Relaxed crystal structures

Sr2Pb2SmCu3O8 (P4/mmm), relaxed in r2SCAN:
{"group": "P4/mmm", "cell": {"a": 3.82, "c": 15.856}, "sites": [["Sr", "2g", 0, 0, 0.2219], ["Pb", "2h", 0.5, 0.5, 0.3876], ["Sm", "1a", 0, 0, 0], ["Cu", "1b", 0, 0, 0.5], ["Cu", "2h", 0.5, 0.5, 0.1071], ["O", "2g", 0, 0, 0.3838], ["O", "2h", 0.5, 0.5, 0.2517], ["O", "4i", 0, 0.5, 0.0958]]}

SmCu2O4 (C2/c), relaxed in r2SCAN:
{"group": "I2/a", "cell": {"a": 5.703, "b": 9.636, "c": 5.765, "beta": 91.7}, "sites": [["Sm", "4e", 0.25, 0.6245, 0], ["Cu", "4a", 0, 0, 0], ["Cu", "4d", 0.25, 0.25, 0.25], ["O", "8f", -0.0353, 0.1775, 0.1511], ["O", "8f", 0.1133, 0.0756, -0.2831]]}

PbCu2O4 (I41/a), relaxed in r2SCANh:
{"group": "I4_1/a", "origin": 2, "cell": {"a": 5.536, "c": 9.82}, "sites": [["Pb", "4b", 0, 0.25, 0.625], ["Cu", "8c", 0, 0, 0], ["O", "16f", 0.1607, -0.0538, 0.1737]]}

PbCu3O4 (Imma), relaxed in r2SCAN:
{"group": "Imma", "cell": {"a": 16.007, "b": 5.281, "c": 4.631}, "sites": [["Pb", "4e", 0, 0.25, 0.2313], ["Cu", "4c", 0.25, 0.25, 0.25], ["Cu", "8i", 0.1442, 0.25, 0.7413], ["O", "8f", 0.1959, 0, 0], ["O", "8f", 0.4099, 0, 0]]}

SmCuO3 (Pnma), relaxed in r2SCAN:
{"group": "Pbnm", "cell": {"a": 5.329, "b": 5.493, "c": 7.587}, "sites": [["Sm", "4c", 0.9868, 0.0576, 0.25], ["Cu", "4b", 0.5, 0, 0], ["O", "4c", 0.0828, 0.4821, 0.25], ["O", "8d", 0.7064, 0.2928, 0.0441]]}

Cu3O4 (Pnnm), relaxed in r2SCAN:
{"group": "Pnnm", "cell": {"a": 3.572, "b": 8.702, "c": 5.053}, "sites": [["Cu", "2a", 0, 0, 0], ["Cu", "4g", 0.436, 0.266, 0], ["O", "8h", 0.2076, 0.1341, 0.2408]]}

PbCu5O6 (Imma), relaxed in r2SCAN:
{"group": "Imma", "cell": {"a": 23.379, "b": 5.249, "c": 4.551}, "sites": [["Pb", "4e", 0, 0.25, 0.728], ["Cu", "4c", 0.25, 0.25, 0.25], ["Cu", "8i", 0.1743, 0.25, 0.7492], ["Cu", "8i", 0.1, 0.25, 0.2419], ["O", "8f", 0.2121, 0, 0], ["O", "8f", 0.3635, 0, 0], ["O", "8f", 0.0619, 0, 0]]}
